Relaxed structures from a DFT study of the aqueous equilibrium [Co(C6H5O2)(H2O)4]⁺ ⇌ [Co(C6H4O2)(H2O)4] + H⁺; ligand, in any protonation state: catecholate

They can include metastable forms and fragments. Learned potentials proposed many of the starting structures.

A dissolved species (6 C, 1 Co, 15 H and 7 O atoms, charge +1, quartet), relaxed in B3LYP-D4 in a continuum of water:
29
pbc="F F F"
Co -1.155 -0.825 0.685
O 0.547 2.402 0.823
C 1.321 1.757 -0.114
C 1.972 2.479 -1.109
C 2.737 1.801 -2.072
C 2.844 0.409 -2.019
C 2.186 -0.315 -1.014
C 1.404 0.342 -0.045
O 0.738 -0.291 0.923
H 1.878 3.568 -1.128
H 3.247 2.367 -2.854
H 3.443 -0.124 -2.762
H 2.272 -1.404 -0.962
O -0.709 -2.817 1.417
O -1.898 1.067 -0.055
O -0.901 -1.363 -1.408
O -3.148 -1.566 0.463
O -1.654 -0.3 2.73
H 0.356 1.751 1.525
H 0.242 -2.93 1.573
H -1.131 -3.035 2.264
H -1.997 1.08 -1.021
H -1.276 1.792 0.149
H -0.027 -1.09 -1.739
H -0.943 -2.319 -1.572
H -3.632 -1.742 1.285
H -3.743 -1.021 -0.078
H -0.873 -0.233 3.302
H -2.1 0.558 2.814

A dissolved species (6 C, 1 Co, 13 H and 6 O atoms, charge +1, quartet), relaxed in B3LYP-D4 in a continuum of water:
26
pbc="F F F"
Co 0.284 0.935 1.155
O -1.246 -0.46 0.44
C -0.804 -1.061 -0.73
C -1.627 -1.818 -1.553
C -1.09 -2.41 -2.706
C 0.265 -2.233 -3.004
C 1.086 -1.466 -2.169
C 0.571 -0.853 -1.01
O 1.306 -0.105 -0.192
H -2.681 -1.943 -1.291
H -1.731 -3.006 -3.36
H 0.692 -2.693 -3.9
H 2.144 -1.32 -2.406
O -0.873 1.997 2.595
O 0.759 -0.447 2.741
O 1.92 2.178 1.763
O -0.561 2.323 -0.25
H -2.211 -0.367 0.469
H -0.669 1.817 3.527
H -1.836 1.9 2.517
H 1.132 -1.28 2.411
H 1.401 -0.119 3.392
H 2.709 2.085 1.204
H 1.733 3.13 1.782
H -0.153 3.204 -0.255
H -0.517 2.015 -1.17

A dissolved species (6 C, 1 Co, 11 H and 5 O atoms, charge +1, quartet), relaxed in B3LYP-D4 in a continuum of water:
23
pbc="F F F"
Co -1.661 -0.531 0.105
O 0.463 -1.088 0.478
C 1.285 -0.019 0.185
C 2.671 -0.063 0.26
C 3.411 1.088 -0.052
C 2.745 2.258 -0.43
C 1.347 2.292 -0.503
C 0.586 1.151 -0.199
O -0.749 1.125 -0.257
H 3.165 -0.991 0.56
H 4.502 1.062 0.004
H 3.317 3.158 -0.672
H 0.823 3.204 -0.801
O -1.701 -2.068 -1.253
O -3.623 0.151 -0.164
O -2.018 -1.184 2.017
H -1.407 -1.833 2.402
H -2.188 -1.925 -2.082
H -4.333 -0.49 0.006
H -0.845 -2.453 -1.502
H 0.947 -1.906 0.669
H -3.822 0.532 -1.035
H -2.914 -1.47 2.261

A dissolved species (6 C, 1 Co, 15 H and 7 O atoms, charge +1, quartet), relaxed in B3LYP-D4 in a continuum of water:
29
pbc="F F F"
Co 1.094 -0.529 1.305
O 0.641 1.151 -0.096
C -0.368 1.008 -1.035
C -1.579 1.686 -0.902
C -2.579 1.535 -1.868
C -2.358 0.689 -2.96
C -1.149 0 -3.08
C -0.133 0.141 -2.122
O 1.036 -0.519 -2.289
H -1.721 2.342 -0.039
H -3.523 2.075 -1.762
H -3.13 0.561 -3.722
H -0.966 -0.666 -3.927
O 2.626 0.765 2.084
O -0.283 0.397 2.642
O 1.451 -1.996 2.825
O -0.618 -1.761 0.711
O 2.198 -1.243 -0.149
H 0.509 1.967 0.415
H 1.517 -0.76 -1.405
H 2.326 1.366 2.785
H 3.027 1.339 1.411
H -0.655 1.251 2.368
H -1.041 -0.141 2.919
H 1.025 -2.851 2.648
H 2.387 -2.204 2.979
H -0.474 -2.149 -0.168
H -1.435 -1.244 0.62
H 2.177 -2.21 -0.189

A dissolved species (6 C, 1 Co, 13 H and 6 O atoms, charge +1, quartet), relaxed in B3LYP-D4 in a continuum of water:
26
pbc="F F F"
Co 0.278 0.942 1.155
O -1.254 -0.45 0.44
C -0.813 -1.054 -0.728
C -1.638 -1.808 -1.553
C -1.101 -2.405 -2.703
C 0.256 -2.236 -2.998
C 1.079 -1.471 -2.162
C 0.564 -0.854 -1.005
O 1.3 -0.109 -0.186
H -2.694 -1.926 -1.293
H -1.744 -2.999 -3.357
H 0.683 -2.701 -3.891
H 2.138 -1.333 -2.396
O -0.898 1.978 2.595
O 0.784 -0.436 2.736
O 1.906 2.197 1.763
O -0.565 2.329 -0.25
H -2.219 -0.346 0.463
H -0.694 1.8 3.527
H -1.86 1.874 2.515
H 1.231 -1.229 2.399
H 1.374 -0.08 3.42
H 2.759 1.932 1.384
H 1.81 3.138 1.542
H -0.174 3.218 -0.244
H -0.506 2.028 -1.172

A dissolved species with 12 outer waters (6 C, 1 Co, 39 H and 19 O atoms, charge +1, quartet), relaxed in B3LYP-D4 in a continuum of water:
65
pbc="F F F"
Co -0.5 -0.305 -0.488
O 1.568 2.744 0.421
C 2.068 2.495 -0.836
C 2.593 3.534 -1.599
C 3.087 3.267 -2.883
C 3.052 1.961 -3.381
C 2.519 0.92 -2.608
C 2.008 1.168 -1.323
O 1.48 0.223 -0.527
H 2.612 4.544 -1.183
H 3.501 4.079 -3.484
H 3.444 1.743 -4.378
H 2.494 -0.099 -2.995
O 0.066 -1.86 0.952
O -1.342 1.256 -1.711
O -0.174 -1.409 -2.354
O -2.4 -1.344 -0.336
O -1.109 0.89 1.175
H 1.258 1.888 0.775
H 0.857 -1.573 1.462
H -0.687 -1.96 1.592
H -0.99 1.255 -2.636
H -1.221 2.153 -1.325
H 0.747 -1.759 -2.293
H -0.747 -2.215 -2.358
H -2.575 -1.503 0.62
H -3.131 -0.78 -0.693
H -0.515 0.896 1.97
H -1.222 1.828 0.921
O -2.226 -1.961 2.337
H -2.117 -1.354 3.11
H -2.529 -2.828 2.693
O 2.349 -2.275 -1.589
H 1.938 -3.012 -1.094
H 2.197 -1.474 -1.041
O -1.665 -0.277 4.438
H -0.863 0.195 4.113
H -2.324 0.42 4.582
O 0.57 0.922 3.315
H 0.91 1.847 3.362
H 1.302 0.389 2.927
O 2.319 -0.58 1.846
H 2.196 -0.209 0.927
H 3.223 -0.922 1.899
O -1.082 3.414 -0.064
H -0.13 3.525 0.139
H -1.485 4.294 -0.018
O -1.731 -3.614 -1.831
H -0.989 -3.992 -1.312
H -2.138 -2.959 -1.224
O -3.986 0.447 -1.612
H -3.118 0.9 -1.723
H -4.517 1.047 -1.066
O 0.608 -4.169 -0.345
H 0.806 -4.913 0.243
H 0.398 -3.403 0.246
O -0.358 0.686 -4.166
H -0.24 -0.174 -3.7
H 0.538 1.059 -4.204
O 1.611 3.499 3.194
H 0.983 4.211 3.391
H 1.726 3.527 2.226
O -3.09 -4.408 3.287
H -2.361 -4.945 3.638
H -3.468 -4.951 2.577

A dissolved species with 12 outer waters (6 C, 1 Co, 37 H and 18 O atoms, charge +1, quartet), relaxed in B3LYP-D4 in a continuum of water:
62
pbc="F F F"
Co 0.341 0.608 0.489
O -1.262 -0.337 -0.529
C -0.869 -1.15 -1.554
C -1.75 -1.897 -2.331
C -1.247 -2.71 -3.358
C 0.13 -2.765 -3.591
C 1.012 -2.01 -2.805
C 0.529 -1.19 -1.776
O 1.333 -0.439 -1.002
H -2.823 -1.84 -2.131
H -1.936 -3.296 -3.97
H 0.526 -3.397 -4.389
H 2.09 -2.044 -2.984
O -0.971 1.255 2.035
O 0.74 -1.104 1.781
O 2.01 1.666 1.283
O -0.144 2.333 -0.723
H -2.256 -0.193 -0.417
H -0.458 1.678 2.77
H -1.601 1.926 1.673
H 1.519 -1.577 1.411
H 1.012 -0.862 2.7
H 2.77 1.109 1.58
H 2.353 2.318 0.624
H 0.605 2.964 -0.709
H -0.235 2.081 -1.68
O -2.98 -0.691 2.542
H -2.527 -1.519 2.259
H -2.263 -0.022 2.515
O -5.716 -1.034 -1.35
H -6.422 -0.429 -1.625
H -6.173 -1.727 -0.847
O 3.883 -0.057 2.261
H 4.831 0.135 2.304
H 3.77 -0.784 1.602
O 2.531 1.312 -2.589
H 3.28 0.928 -3.068
H 2.191 0.6 -1.973
O 3.026 -1.849 0.419
H 3.295 -2.688 0.018
H 2.491 -1.349 -0.265
O -1.426 -2.834 1.624
H -1.609 -2.942 0.678
H -0.627 -2.256 1.656
O 0.855 2.258 3.779
H 1.375 2.326 2.95
H 1.165 1.399 4.141
O 2.468 3.343 -0.787
H 3.05 4.108 -0.904
H 2.662 2.714 -1.525
O 1.884 -0.315 4.14
H 2.742 -0.262 3.657
H 2.028 -0.92 4.883
O -2.638 2.788 0.5
H -1.849 2.781 -0.082
H -3.138 1.983 0.245
O -3.713 0.215 0.06
H -4.461 -0.232 -0.402
H -3.661 -0.158 0.975
O -0.108 1.698 -3.367
H -0.496 0.82 -3.511
H 0.861 1.534 -3.309
